Relaxed structures from a DFT study of these cases:
- an O vacancy with 2 N in place of 2 O beside it near the interface of amorphous HfO2 on amorphous In2O3
- an O vacancy near the interface of amorphous HfO2 on amorphous In2O3

They can include metastable forms and reference structures, such as a clean host or a free molecule. Learned potentials proposed many of the starting structures, and made any amorphous part.

A periodic cell (Hf40In52N2O155, charge +4, net moment 2 μB), relaxed in r2SCAN:
249
Lattice="11 0 0 0 11 0 0 0 26.2338" pbc="T T T"
O 10.85 9.498 0.112
Hf 5.284 5.464 0.241
O 5.8 9.512 0.272
O 9.486 7.217 0.43
Hf 7.715 8.221 0.415
In 9.755 0.236 0.577
O 1.036 0.808 0.57
O 3.721 6.589 0.577
O 7.687 0.831 0.656
O 10.761 4.621 0.778
O 2.631 3.743 0.872
In 1.721 5.798 0.921
O 2.887 9.772 1.217
In 0.782 2.819 1.325
In 5.665 0.369 1.373
O 3.72 1.371 1.582
In 4.359 8.341 1.572
O 9.896 1.956 1.832
O 8.653 9.426 1.843
In 7.918 2.848 1.969
O 6.446 7.549 1.963
O 5.413 4.711 2.052
In 10.645 8.513 2.096
O 1.474 7.57 2.18
In 2.12 0.218 2.529
O 6.083 2.061 2.567
In 4.138 3.106 2.744
O 8.189 4.801 2.711
O 1.254 5.037 2.94
In 10.157 5.236 2.961
O 5.549 10.188 3.236
O 1.381 2.085 3.312
O 0.209 10.32 3.269
In 6.526 5.915 3.385
O 4.095 7.518 3.51
In 7.34 9.088 3.45
O 10.124 7.215 3.73
In 10.278 1.455 3.876
In 2.114 6.771 3.975
O 8.265 2.093 4.052
O 3.519 4.422 4.318
In 6.405 1.013 4.486
O 10.392 3.627 4.463
O 2.731 10.609 4.476
O 4.403 1.947 4.618
O 7.291 7.421 4.622
In 1.518 3.786 4.715
In 4.25 9.096 4.859
O 7.874 10.476 4.898
O 6.548 4.918 5.278
In 0.91 9.864 5.334
In 8.437 3.585 5.592
In 9.198 7.345 5.608
O 2.288 8.236 5.631
O 10.625 0.607 5.742
In 4.876 3.712 5.816
O 1.443 5.724 5.751
In 3.334 0.866 6.069
O 5.152 10.674 6.143
O 6.67 2.407 6.166
O 9.272 5.414 6.292
O 4.824 7.845 6.508
O 10.403 8.907 6.485
In 8.941 10.531 6.642
O 1.36 3.186 6.822
In 6.33 6.355 6.857
In 2.992 6.654 6.995
O 7.825 7.924 7.153
O 1.872 0.048 7.336
In 0.006 4.914 7.288
O 4.063 2.364 7.387
O 9.431 2.838 7.41
O 4.502 5.171 7.358
In 0.207 1.58 7.61
In 5.946 1.333 7.735
In 5.808 9.335 7.769
O 7.402 10.795 8.063
O 1.862 5.49 8.448
O 10.121 10.954 8.433
O 7.338 5.193 8.535
O 10.457 6.865 8.548
In 2.802 3.583 8.553
In 10.986 8.982 8.645
O 4.675 10.916 8.873
O 6.052 7.724 9.002
O 3.21 7.976 8.991
In 8.26 7.142 9.07
In 8.551 3.4 9.262
In 2.596 0.15 9.433
O 1.465 2.018 9.433
O 6.502 2.423 9.419
O 10.513 4.198 9.54
In 5.826 4.549 9.883
O 9.321 8.848 9.923
In 8.627 10.825 10.034
In 0.591 5.922 10.061
O 1.378 9.588 10.091
N 3.391 7.698 10.176
O 3.913 3.882 10.281
O 9.269 1.779 10.624
In 5.551 0.896 10.664
O 6.735 10.149 10.82
In 5.786 8.111 10.993
In 0.309 2.803 11.097
O 7.679 7.142 11.123
O 3.582 0.724 11.246
O 7.573 4.163 11.168
O 5.365 6.008 11.378
O 1.48 4.784 11.583
O 0.233 7.232 11.664
In 1.943 8.45 11.891
In 3.492 5.323 11.987
In 9.309 8.087 11.993
O 6.541 1.385 12.421
In 8.266 2.602 12.431
O 8.974 10.112 12.363
O 10.155 3.612 12.705
In 7.229 5.628 12.677
O 1.197 1.877 12.843
In 3.258 2.07 12.759
O 5.565 8.909 12.929
In 6.974 10.466 13.092
O 4.253 3.794 13.198
In 10.894 5.492 13.156
O 3.158 7.162 13.158
O 1.211 9.776 13.231
O 9.026 6.465 13.27
In 10.355 10.627 13.839
O 9.39 1.528 13.997
O 5.711 5.961 14.145
O 7.257 3.579 14.156
O 3.925 1.026 14.419
O 1.291 4.326 14.419
Hf 4.839 7.857 14.545
Hf 0.245 2.625 14.619
O 0.388 6.712 14.718
In 2.434 10.527 14.717
Hf 5.326 4.097 14.932
O 9.383 9.193 15.033
O 7.108 0.235 15.086
O 0.655 0.456 15.267
Hf 8.096 2.215 15.6
Hf 2.079 5.867 15.612
O 6.526 8.218 15.573
O 9.732 3.54 15.672
N 4.005 9.561 15.668
O 3.513 4.098 15.91
Hf 5.081 0.502 16.07
O 8.923 6.149 16.087
O 3.797 6.915 16.076
Hf 10.353 7.736 16.143
O 5.995 2.461 16.2
O 1.402 7.792 16.53
O 9.288 0.817 16.588
O 1.043 2.409 16.562
Hf 8.271 10.1 16.618
O 5.997 5.122 16.656
Hf 7.144 6.873 16.867
O 1.576 5.104 17.332
Hf 3.061 8.513 17.252
Hf 0.32 0.582 17.444
O 3.757 1.159 17.379
Hf 9.411 4.666 17.374
O 8.581 8.221 17.396
O 10.483 9.658 17.377
O 6.299 10.446 17.377
O 8.106 3.076 17.522
Hf 2.616 3.239 17.516
O 1.956 10.244 17.791
Hf 6.367 3.865 18.111
O 10.588 6.781 18.108
O 4.454 3.316 18.537
O 7.771 5.423 18.466
O 6.354 7.622 18.621
O 10.65 4.214 18.826
O 1.643 1.607 18.93
O 4.146 9.242 18.883
O 8.297 10.219 18.882
O 10.209 1.385 19.044
O 2.651 7.067 19.123
Hf 9.943 8.616 19.118
Hf 3.165 0.231 19.187
Hf 6.284 9.615 19.212
Hf 0.982 5.873 19.302
O 2.188 4.011 19.536
O 5.16 0.23 19.792
Hf 0.322 2.832 20.074
O 5.986 4.544 20.139
O 8.698 7.495 20.11
Hf 6.947 6.501 20.312
Hf 8.902 0.57 20.373
Hf 4.044 3.604 20.487
O 10.457 10.072 20.47
O 7.22 1.874 20.589
O 0.259 7.605 20.564
Hf 3.47 8.143 20.565
O 2.364 9.999 20.752
O 3.497 1.683 20.915
O 5.297 7.577 20.94
O 0.28 5.039 21.147
O 7.035 10.179 21.119
O 8.445 5.179 21.218
O 9.635 2.468 21.272
Hf 5.697 0.826 21.628
Hf 7.433 3.569 21.766
O 3.223 4.804 21.858
Hf 9.759 6.613 21.877
O 1.111 2.599 22.009
Hf 0.744 9.312 21.96
O 5.372 2.859 22.184
O 7.678 7.523 22.198
O 2.452 7.86 22.256
O 9.084 0.202 22.378
O 4.24 10.897 22.714
Hf 2.565 1.156 22.751
O 6.322 5.067 22.836
O 9.903 8.564 22.768
O 0.749 0.268 22.855
Hf 7.947 9.555 22.923
Hf 1.22 4.53 22.953
Hf 10.206 1.77 23.135
O 0.336 6.401 23.347
O 6.729 0.291 23.549
O 8.16 2.827 23.452
Hf 4.396 4.474 23.514
O 6.099 8.79 23.742
O 3.016 2.818 23.783
Hf 6.679 6.802 23.779
O 8.916 6.243 24.049
O 10.784 3.592 24.08
O 1.062 8.99 24.065
O 4.673 6.417 24.218
Hf 2.577 7.291 24.208
O 2.523 5.24 24.328
Hf 4.979 10.254 24.559
O 2.878 0.447 24.788
Hf 10.379 7.834 24.819
O 9.4 1.1 24.918
O 8.458 8.96 24.896
Hf 7.421 1.728 25.04
O 3.494 8.918 25.02
O 4.979 3.851 25.387
In 9.403 4.655 25.362
O 5.397 1.111 25.547
O 1.172 7.191 25.711
In 3.533 2.246 25.824
O 6.857 6.518 25.804
Hf 1.805 10.033 25.76
O 7.847 3.485 26.118

A periodic cell (Hf40In52N2O155, charge +2), relaxed in r2SCAN:
249
Lattice="11 0 0 0 11 0 0 0 26.2338" pbc="T T T"
O 10.834 9.493 0.117
O 0.042 4.484 0.202
Hf 5.21 5.466 0.231
O 5.765 9.512 0.291
O 9.493 7.235 0.43
Hf 7.745 8.221 0.413
In 9.763 0.261 0.545
O 1.056 0.801 0.555
O 7.688 0.84 0.611
O 3.652 6.573 0.681
O 2.785 3.703 0.971
In 1.589 5.763 0.953
O 2.727 9.592 1.281
In 5.72 0.392 1.372
In 0.756 2.877 1.353
O 3.747 1.254 1.584
In 4.386 8.351 1.569
O 9.891 1.956 1.816
O 8.648 9.524 1.771
In 7.96 2.917 1.99
O 6.514 7.601 2.016
O 5.492 4.785 2.064
In 10.628 8.518 2.107
In 2.131 0.164 2.534
O 6.078 2.137 2.518
O 1.21 7.233 2.489
In 4.148 3.159 2.648
O 0.877 4.614 2.691
O 8.306 4.753 3.024
O 1.358 1.955 3.308
O 0.24 10.245 3.319
O 5.635 10.256 3.256
In 6.621 5.963 3.413
In 7.427 9.083 3.433
O 4.083 7.689 3.548
In 10.202 5.441 3.656
O 9.554 7.499 3.653
In 10.257 1.368 3.849
O 8.229 1.966 3.985
O 3.363 4.651 4.244
In 2.339 6.66 4.154
In 6.363 1.019 4.479
O 2.77 10.586 4.527
O 4.33 2.147 4.551
O 10.331 3.416 4.649
In 1.457 3.672 4.597
O 6.952 7.549 4.778
In 4.377 9.218 4.92
O 7.893 10.403 4.959
O 0.785 5.665 5.247
O 6.448 4.967 5.293
In 0.978 9.835 5.409
In 8.347 3.591 5.46
O 10.64 0.604 5.742
In 8.966 7.613 5.651
In 4.77 3.847 5.763
O 2.248 8.082 5.818
O 9.103 5.57 5.917
In 3.222 1.075 6.03
O 6.706 2.443 6.112
O 5.17 10.892 6.115
O 1.763 2.784 6.487
O 10.38 8.961 6.505
O 4.8 8.079 6.657
In 8.958 10.648 6.667
In 6.266 6.45 6.861
In 10.755 5.113 7.111
O 1.895 0.002 7.3
O 4.423 5.33 7.282
O 7.742 8.036 7.287
O 4.194 2.478 7.38
O 9.622 3.172 7.395
In 0.255 1.664 7.525
In 3.101 6.976 7.462
In 5.968 1.411 7.705
In 5.884 9.415 7.909
O 1.662 5.343 8.011
O 7.421 10.888 8.099
O 10.114 0.079 8.424
In 2.838 3.657 8.443
O 7.348 5.235 8.54
O 10.382 6.864 8.487
In 10.952 9.033 8.601
O 4.688 10.979 8.856
O 5.912 7.661 9.019
In 8.2 7.163 9.16
O 1.48 2.138 9.316
In 8.629 3.481 9.311
In 2.617 0.273 9.358
O 6.557 2.464 9.422
O 2.643 7.187 9.553
O 10.505 4.309 9.736
In 0.772 5.989 9.923
O 9.32 8.898 9.887
O 1.354 9.746 9.939
In 5.886 4.546 9.971
In 8.627 10.868 10.074
O 3.897 4.087 10.165
In 5.572 0.92 10.649
O 9.305 1.808 10.625
N 3.346 7.473 10.834
O 6.684 10.123 10.789
In 5.552 8.018 11.02
In 0.361 2.883 11.099
O 3.58 0.904 11.17
O 7.668 4.188 11.189
O 7.621 7.266 11.173
O 1.509 4.818 11.557
O 5.514 5.899 11.572
O 0.242 7.284 11.552
In 1.867 8.657 11.686
In 3.496 5.468 11.987
In 9.339 8.107 11.968
O 8.962 10.126 12.349
O 6.592 1.365 12.393
In 8.315 2.599 12.442
In 7.318 5.66 12.725
O 1.236 1.888 12.808
In 3.289 2.157 12.788
O 10.203 3.608 12.779
O 5.498 8.853 12.987
In 6.924 10.409 13.044
In 10.989 5.514 13.06
O 4.348 3.85 13.174
O 9.123 6.476 13.231
O 1.176 9.752 13.217
O 3.288 6.724 13.789
In 10.326 10.609 13.868
O 9.408 1.504 13.988
O 7.303 3.533 14.162
O 3.936 0.983 14.368
O 1.344 4.308 14.418
O 6.024 6.016 14.408
Hf 0.271 2.64 14.592
O 0.423 6.663 14.693
Hf 4.886 7.821 14.669
In 2.446 10.49 14.677
Hf 5.406 4.102 14.93
O 7.098 0.18 15.042
O 9.405 9.116 15.002
O 0.678 0.438 15.249
Hf 2.227 5.921 15.475
Hf 8.112 2.135 15.601
O 9.745 3.466 15.693
O 6.631 8.344 15.663
N 4 9.548 15.678
O 3.578 4.083 15.869
Hf 5.089 0.474 16.044
O 8.943 6.085 16.066
Hf 10.403 7.68 16.114
O 6.012 2.42 16.175
O 3.975 6.928 16.334
O 1.474 7.802 16.433
O 9.269 0.708 16.547
O 1.079 2.395 16.549
Hf 8.223 9.977 16.573
O 6.004 5.039 16.737
Hf 7.144 6.805 16.795
O 1.705 5.145 17.317
Hf 3.084 8.492 17.282
O 10.509 9.603 17.345
Hf 0.332 0.547 17.409
O 3.778 1.115 17.362
Hf 9.407 4.605 17.358
O 8.616 8.133 17.385
O 6.298 10.458 17.384
O 8.122 3.003 17.532
Hf 2.628 3.296 17.467
O 1.941 10.241 17.825
O 10.656 6.785 18.082
Hf 6.39 3.789 18.152
O 4.458 3.268 18.538
O 7.796 5.373 18.473
O 6.391 7.595 18.584
O 10.702 4.196 18.771
O 1.653 1.604 18.921
O 4.153 9.253 18.904
O 8.303 10.152 18.86
O 10.208 1.359 18.991
Hf 9.96 8.591 19.084
Hf 3.18 0.246 19.159
Hf 1.035 5.853 19.25
O 2.657 7.099 19.156
Hf 6.276 9.585 19.2
O 2.209 4.008 19.537
O 5.182 0.235 19.771
Hf 0.337 2.8 20.031
O 8.734 7.45 20.106
O 5.979 4.532 20.15
Hf 8.905 0.539 20.326
Hf 6.962 6.491 20.272
O 10.462 10.064 20.444
Hf 4.038 3.586 20.478
O 7.224 1.877 20.576
O 0.272 7.611 20.568
Hf 3.482 8.165 20.59
O 2.371 10.006 20.777
O 3.536 1.659 20.916
O 5.325 7.604 20.896
O 0.286 5.05 21.118
O 7.026 10.162 21.099
O 9.665 2.406 21.228
O 8.442 5.158 21.226
Hf 5.699 0.815 21.606
Hf 7.402 3.57 21.767
O 1.181 2.572 21.931
O 3.236 4.792 21.86
Hf 9.763 6.6 21.854
Hf 0.741 9.285 21.938
O 5.369 2.843 22.198
O 7.66 7.507 22.185
O 9.065 0.167 22.336
O 2.467 7.841 22.277
Hf 2.575 1.129 22.735
O 4.252 10.87 22.698
O 0.751 0.254 22.846
O 6.297 5.066 22.845
O 9.894 8.545 22.755
Hf 1.23 4.516 22.895
Hf 7.932 9.531 22.901
Hf 10.222 1.707 23.081
O 0.333 6.389 23.372
O 6.734 0.269 23.542
O 8.136 2.849 23.45
Hf 4.385 4.444 23.53
O 6.083 8.767 23.741
O 3.012 2.78 23.795
O 10.733 3.555 23.846
Hf 6.682 6.789 23.794
O 8.886 6.235 24.037
O 1.044 8.981 24.051
Hf 2.559 7.269 24.232
O 2.511 5.221 24.313
O 4.666 6.382 24.282
Hf 4.965 10.246 24.552
O 2.895 0.392 24.782
Hf 10.374 7.81 24.815
O 9.396 1.099 24.877
O 8.45 8.932 24.873
Hf 7.404 1.728 25.027
O 3.497 8.892 25.034
In 9.413 4.549 25.198
O 4.985 3.821 25.393
O 5.393 1.102 25.523
In 3.511 2.191 25.845
O 6.803 6.535 25.842
O 1.197 7.277 25.775
Hf 1.784 9.99 25.769
O 7.874 3.482 26.13

A periodic cell (Hf40In52N2O155, charge +3, net moment 1 μB), relaxed in r2SCAN:
249
Lattice="11 0 0 0 11 0 0 0 26.2338" pbc="T T T"
O 10.843 9.504 0.118
O 0.036 4.492 0.229
Hf 5.223 5.466 0.225
O 5.777 9.521 0.296
O 9.504 7.243 0.434
Hf 7.753 8.227 0.415
In 9.768 0.268 0.552
O 1.064 0.811 0.563
O 7.694 0.859 0.627
O 3.661 6.572 0.668
In 1.602 5.762 0.941
O 2.792 3.711 0.97
O 2.735 9.602 1.283
In 5.722 0.399 1.374
In 0.767 2.882 1.362
In 4.389 8.352 1.549
O 3.752 1.265 1.587
O 9.903 1.962 1.826
O 8.655 9.527 1.778
In 7.965 2.91 1.991
O 6.521 7.604 2.015
O 5.495 4.782 2.06
In 10.638 8.517 2.097
In 2.136 0.172 2.532
O 6.082 2.139 2.537
O 1.228 7.24 2.469
In 4.154 3.162 2.653
O 0.913 4.625 2.711
O 8.312 4.737 3.048
O 1.367 1.958 3.324
O 0.243 10.248 3.318
O 5.629 10.261 3.259
In 6.627 5.961 3.399
In 7.419 9.088 3.427
O 4.093 7.681 3.529
O 9.591 7.479 3.645
In 10.218 5.427 3.651
In 10.264 1.371 3.855
O 8.239 1.965 3.994
In 2.346 6.646 4.118
O 3.378 4.652 4.264
In 6.367 1.023 4.476
O 2.767 10.591 4.531
O 4.319 2.143 4.562
In 1.475 3.667 4.612
O 10.347 3.42 4.662
O 6.973 7.541 4.767
In 4.37 9.22 4.889
O 7.884 10.405 4.955
O 6.448 4.972 5.285
O 0.818 5.658 5.277
In 8.348 3.601 5.444
In 0.972 9.834 5.392
In 8.992 7.606 5.628
O 10.637 0.601 5.75
In 4.785 3.841 5.774
O 2.249 8.078 5.788
O 9.113 5.569 5.929
In 3.223 1.069 6.039
O 6.7 2.454 6.107
O 5.17 10.878 6.117
O 1.738 2.823 6.541
O 10.392 8.958 6.502
O 4.799 8.064 6.622
In 8.95 10.634 6.66
In 6.289 6.469 6.822
In 10.775 5.095 7.103
O 1.89 0.005 7.306
O 4.453 5.319 7.32
O 7.772 8.062 7.253
O 4.185 2.474 7.38
O 9.624 3.178 7.41
In 3.103 6.936 7.371
In 0.236 1.655 7.534
In 5.966 1.413 7.696
In 5.877 9.43 7.852
O 1.685 5.388 8.089
O 7.419 10.895 8.098
O 10.099 0.067 8.43
In 2.804 3.622 8.453
O 7.341 5.237 8.524
O 10.378 6.857 8.489
In 10.921 9.032 8.595
O 4.685 10.981 8.846
O 5.958 7.688 8.978
In 8.192 7.166 9.126
O 1.458 2.107 9.341
In 8.59 3.487 9.307
In 2.603 0.231 9.358
O 6.535 2.477 9.407
O 2.797 7.271 9.569
O 10.471 4.3 9.768
In 5.817 4.577 9.892
In 0.713 5.979 9.94
O 9.298 8.883 9.899
O 1.317 9.714 9.951
In 8.616 10.867 10.07
O 3.869 3.99 10.189
In 5.559 0.93 10.636
O 9.266 1.814 10.625
N 3.4 7.946 10.564
O 6.683 10.131 10.795
In 5.627 8.112 10.976
In 0.329 2.854 11.098
O 3.571 0.771 11.187
O 7.562 4.19 11.187
O 7.597 7.233 11.152
O 5.338 5.988 11.437
O 1.511 4.855 11.552
O 0.231 7.281 11.562
In 1.803 8.661 11.749
In 9.303 8.097 11.975
In 3.497 5.273 12.093
O 6.567 1.358 12.391
In 8.281 2.61 12.442
O 8.949 10.113 12.359
In 7.237 5.674 12.659
O 1.206 1.867 12.797
In 3.265 2.006 12.801
O 10.182 3.6 12.762
O 5.489 8.853 12.971
In 10.944 5.5 13.078
In 6.911 10.417 13.065
O 4.361 3.69 13.163
O 9.07 6.45 13.204
O 1.166 9.731 13.293
O 3.197 6.728 13.682
In 10.309 10.61 13.883
O 9.401 1.504 13.985
O 7.299 3.498 14.174
O 5.866 5.923 14.229
O 3.922 0.915 14.409
O 1.336 4.299 14.385
Hf 0.262 2.628 14.596
Hf 4.869 7.78 14.636
O 0.38 6.649 14.703
In 2.421 10.434 14.795
Hf 5.395 4.045 14.926
O 9.394 9.123 15.024
O 7.113 0.169 15.061
O 0.668 0.444 15.261
Hf 2.19 5.914 15.462
Hf 8.107 2.138 15.603
O 6.598 8.212 15.612
O 9.745 3.47 15.684
N 4.031 9.505 15.699
O 3.566 4.075 15.851
Hf 5.101 0.44 16.068
O 8.96 6.092 16.099
Hf 10.401 7.69 16.136
O 6.013 2.397 16.194
O 3.928 6.886 16.274
O 1.473 7.826 16.401
O 1.076 2.402 16.549
O 9.29 0.734 16.562
Hf 8.263 10.013 16.608
O 6.049 5.045 16.676
Hf 7.172 6.813 16.868
O 1.686 5.149 17.299
Hf 3.094 8.455 17.292
Hf 0.342 0.559 17.43
O 3.795 1.104 17.372
Hf 9.412 4.59 17.362
O 8.62 8.157 17.406
O 10.505 9.626 17.364
O 6.314 10.4 17.381
O 8.12 3.003 17.533
Hf 2.624 3.304 17.466
O 1.96 10.233 17.805
Hf 6.39 3.806 18.136
O 10.682 6.823 18.098
O 4.458 3.293 18.521
O 7.802 5.365 18.485
O 6.39 7.583 18.616
O 10.705 4.21 18.781
O 1.663 1.603 18.921
O 4.162 9.247 18.903
O 8.309 10.172 18.879
O 10.215 1.372 19.004
O 2.673 7.093 19.146
Hf 9.971 8.602 19.11
Hf 3.191 0.237 19.161
Hf 6.286 9.577 19.227
Hf 1.036 5.861 19.263
O 2.212 4.016 19.528
O 5.196 0.232 19.771
Hf 0.345 2.809 20.041
O 5.982 4.536 20.141
O 8.736 7.455 20.11
Hf 8.912 0.552 20.345
Hf 6.966 6.49 20.317
Hf 4.046 3.592 20.472
O 10.476 10.076 20.459
O 7.233 1.882 20.583
O 0.285 7.616 20.581
Hf 3.486 8.166 20.596
O 2.38 10.001 20.773
O 3.551 1.663 20.91
O 5.337 7.639 20.913
O 0.297 5.055 21.122
O 7.038 10.173 21.114
O 9.674 2.419 21.242
O 8.455 5.163 21.234
Hf 5.705 0.822 21.61
Hf 7.414 3.574 21.771
O 1.193 2.58 21.931
O 3.245 4.798 21.852
Hf 9.774 6.605 21.869
Hf 0.753 9.293 21.951
O 5.379 2.854 22.199
O 7.673 7.517 22.193
O 2.478 7.845 22.284
O 9.077 0.178 22.352
Hf 2.587 1.141 22.737
O 4.26 10.877 22.7
O 6.298 5.098 22.809
O 9.905 8.553 22.762
O 0.765 0.264 22.854
Hf 1.242 4.521 22.901
Hf 7.944 9.543 22.915
Hf 10.235 1.715 23.095
O 0.341 6.393 23.376
O 6.74 0.282 23.547
O 8.14 2.871 23.463
Hf 4.397 4.455 23.522
O 3.019 2.794 23.793
Hf 6.692 6.799 23.8
O 6.097 8.776 23.751
O 10.75 3.561 23.86
O 8.895 6.241 24.041
O 1.058 8.989 24.057
Hf 2.574 7.279 24.241
O 2.526 5.23 24.313
O 4.681 6.387 24.287
Hf 4.976 10.258 24.555
O 2.905 0.405 24.784
Hf 10.385 7.817 24.82
O 9.401 1.113 24.887
O 8.463 8.943 24.88
Hf 7.409 1.742 25.035
O 3.509 8.902 25.044
In 9.421 4.555 25.204
O 5.002 3.824 25.381
O 5.401 1.109 25.53
In 3.522 2.203 25.844
O 6.816 6.538 25.845
O 1.205 7.281 25.774
Hf 1.793 10.005 25.77
O 7.878 3.495 26.14

A periodic cell (Hf40In52N2O155, charge +4), relaxed in r2SCAN:
249
Lattice="11 0 0 0 11 0 0 0 26.2338" pbc="T T T"
O 10.858 9.529 0.103
Hf 5.287 5.472 0.231
O 5.811 9.526 0.269
O 9.52 7.251 0.406
Hf 7.753 8.236 0.404
O 10.932 4.563 0.465
In 9.793 0.287 0.565
O 1.067 0.838 0.577
O 7.715 0.863 0.645
O 3.713 6.572 0.611
In 1.65 5.787 0.862
O 2.729 3.74 0.951
O 2.837 9.695 1.237
In 5.714 0.386 1.364
In 0.791 2.892 1.385
In 4.4 8.347 1.53
O 3.757 1.322 1.569
O 9.914 1.99 1.848
O 8.663 9.47 1.816
In 7.951 2.902 1.989
O 5.495 4.726 2.042
O 6.507 7.565 1.968
In 10.648 8.497 2.067
O 1.409 7.434 2.241
In 2.142 0.205 2.511
O 6.1 2.09 2.565
In 4.163 3.123 2.675
O 8.252 4.782 2.918
O 1.082 4.88 2.897
O 5.58 10.207 3.232
O 1.402 2.026 3.323
O 0.216 10.304 3.256
In 6.535 5.941 3.41
In 7.375 9.08 3.428
In 10.135 5.315 3.534
O 4.171 7.501 3.477
O 9.913 7.395 3.744
In 10.272 1.386 3.867
In 2.285 6.575 3.892
O 8.259 2.035 4.045
O 3.502 4.503 4.236
In 6.389 0.981 4.465
O 2.738 10.567 4.471
O 4.348 1.993 4.588
O 10.425 3.455 4.619
In 1.557 3.668 4.699
O 7.118 7.483 4.699
In 4.255 9.069 4.845
O 7.89 10.439 4.915
O 6.514 4.933 5.329
In 0.899 9.794 5.289
O 2.258 8.147 5.533
In 8.375 3.554 5.556
O 1.376 5.644 5.634
O 10.631 0.573 5.75
In 9.066 7.475 5.654
In 4.85 3.713 5.781
O 9.369 5.456 5.911
In 3.321 0.853 6.047
O 6.654 2.381 6.139
O 5.16 10.679 6.115
O 10.393 8.919 6.52
O 4.705 7.869 6.571
In 8.942 10.567 6.658
O 1.407 3.123 6.798
In 6.216 6.381 6.898
In 2.884 6.608 6.915
In 10.922 4.843 7.193
O 7.75 7.952 7.205
O 1.88 0.027 7.32
O 4.4 5.157 7.309
O 4.07 2.356 7.359
O 9.48 2.998 7.399
In 0.226 1.561 7.592
In 5.926 1.334 7.726
In 5.808 9.339 7.769
O 7.395 10.81 8.074
O 1.744 5.439 8.319
In 2.785 3.571 8.517
O 7.305 5.192 8.52
O 10.354 6.815 8.506
O 10.107 10.981 8.455
In 10.96 8.967 8.642
O 4.669 10.903 8.856
O 5.974 7.678 8.976
In 8.209 7.134 9.098
In 8.533 3.416 9.287
In 2.575 0.117 9.42
O 1.451 2.004 9.422
O 6.487 2.437 9.405
O 10.477 4.2 9.611
O 3.026 7.274 9.673
In 5.785 4.564 9.898
O 9.3 8.84 9.925
In 0.587 5.941 10.001
O 1.462 9.457 9.98
In 8.612 10.825 10.053
O 3.875 3.887 10.249
In 5.542 0.902 10.649
O 9.229 1.784 10.624
N 3.438 7.933 10.602
O 6.709 10.139 10.821
In 5.719 8.16 10.971
In 0.308 2.816 11.088
O 7.603 7.166 11.134
O 3.576 0.696 11.217
O 7.518 4.177 11.176
O 5.248 6.03 11.387
O 1.465 4.812 11.552
O 0.181 7.209 11.649
In 9.264 8.083 11.999
In 3.458 5.204 12.087
In 1.895 8.3 12.146
O 6.527 1.366 12.413
In 8.246 2.599 12.433
O 8.949 10.108 12.369
O 10.14 3.595 12.704
In 7.177 5.645 12.669
O 1.187 1.876 12.822
In 3.251 1.965 12.783
O 5.511 8.881 12.965
In 10.844 5.477 13.141
In 6.932 10.444 13.098
O 4.309 3.669 13.18
O 8.981 6.456 13.258
O 1.205 9.771 13.302
O 3.049 6.903 13.488
In 10.333 10.628 13.857
O 9.388 1.519 13.986
O 5.704 5.923 14.146
O 7.27 3.553 14.153
O 3.915 0.959 14.442
O 1.286 4.338 14.388
Hf 0.249 2.631 14.604
Hf 4.873 7.828 14.622
O 0.356 6.726 14.673
In 2.414 10.489 14.839
Hf 5.344 4.057 14.933
O 9.382 9.184 15.035
O 7.114 0.213 15.083
O 0.648 0.479 15.27
Hf 2.123 5.94 15.49
Hf 8.097 2.189 15.593
O 6.572 8.185 15.581
O 9.729 3.521 15.653
N 4.038 9.536 15.704
O 3.524 4.116 15.855
Hf 5.102 0.472 16.085
O 8.972 6.136 16.108
Hf 10.379 7.746 16.141
O 6.004 2.438 16.197
O 3.855 6.906 16.182
O 1.445 7.861 16.406
O 9.291 0.811 16.582
O 1.054 2.44 16.551
O 6.044 5.096 16.643
Hf 8.282 10.089 16.632
Hf 7.187 6.849 16.892
O 1.628 5.179 17.282
Hf 3.078 8.49 17.282
Hf 0.33 0.606 17.447
O 3.787 1.152 17.377
Hf 9.418 4.622 17.357
O 8.612 8.215 17.402
O 10.493 9.682 17.372
O 6.316 10.417 17.383
O 8.113 3.052 17.518
Hf 2.606 3.328 17.481
O 1.961 10.268 17.785
Hf 6.381 3.857 18.119
O 10.674 6.874 18.102
O 4.451 3.345 18.509
O 7.801 5.403 18.471
O 6.381 7.611 18.614
O 10.692 4.254 18.792
O 1.658 1.645 18.92
O 4.159 9.282 18.88
O 8.307 10.219 18.887
O 10.212 1.42 19.024
O 2.674 7.121 19.12
Hf 9.966 8.643 19.118
Hf 3.189 0.27 19.163
Hf 6.288 9.604 19.239
Hf 1.017 5.909 19.277
O 2.207 4.062 19.517
O 5.189 0.252 19.781
Hf 0.337 2.859 20.057
O 5.981 4.575 20.126
O 8.726 7.493 20.099
Hf 6.966 6.523 20.322
Hf 8.91 0.593 20.361
Hf 4.05 3.633 20.467
O 10.478 10.113 20.459
O 7.232 1.916 20.576
O 0.283 7.643 20.573
Hf 3.489 8.201 20.572
O 2.383 10.032 20.753
O 3.538 1.706 20.901
O 5.349 7.708 20.9
O 0.293 5.076 21.125
O 7.054 10.217 21.116
O 8.459 5.196 21.218
O 9.66 2.479 21.259
Hf 5.71 0.858 21.614
Hf 7.434 3.599 21.769
O 3.241 4.832 21.85
Hf 9.775 6.633 21.87
Hf 0.757 9.335 21.946
O 1.17 2.625 21.954
O 5.383 2.89 22.186
O 7.687 7.549 22.185
O 2.48 7.878 22.254
O 9.09 0.223 22.364
Hf 2.587 1.18 22.736
O 4.26 10.918 22.699
O 0.766 0.305 22.842
O 6.311 5.125 22.791
O 9.914 8.589 22.753
Hf 1.242 4.556 22.918
Hf 7.957 9.58 22.916
Hf 10.235 1.773 23.112
O 0.352 6.428 23.352
O 6.746 0.318 23.545
O 8.153 2.883 23.462
Hf 4.406 4.491 23.511
O 6.109 8.812 23.733
O 3.024 2.833 23.785
Hf 6.696 6.831 23.78
O 10.778 3.605 23.953
O 8.919 6.264 24.025
O 1.076 9.031 24.038
O 4.687 6.429 24.236
Hf 2.599 7.314 24.204
O 2.528 5.261 24.325
Hf 4.992 10.286 24.546
O 2.901 0.449 24.78
Hf 10.398 7.86 24.799
O 9.417 1.14 24.902
O 8.471 8.974 24.877
Hf 7.431 1.76 25.041
O 3.52 8.934 25.019
In 9.426 4.628 25.274
O 4.998 3.855 25.374
O 5.416 1.131 25.541
O 1.215 7.295 25.715
In 3.531 2.244 25.829
O 6.858 6.54 25.805
Hf 1.814 10.034 25.757
O 7.872 3.516 26.138
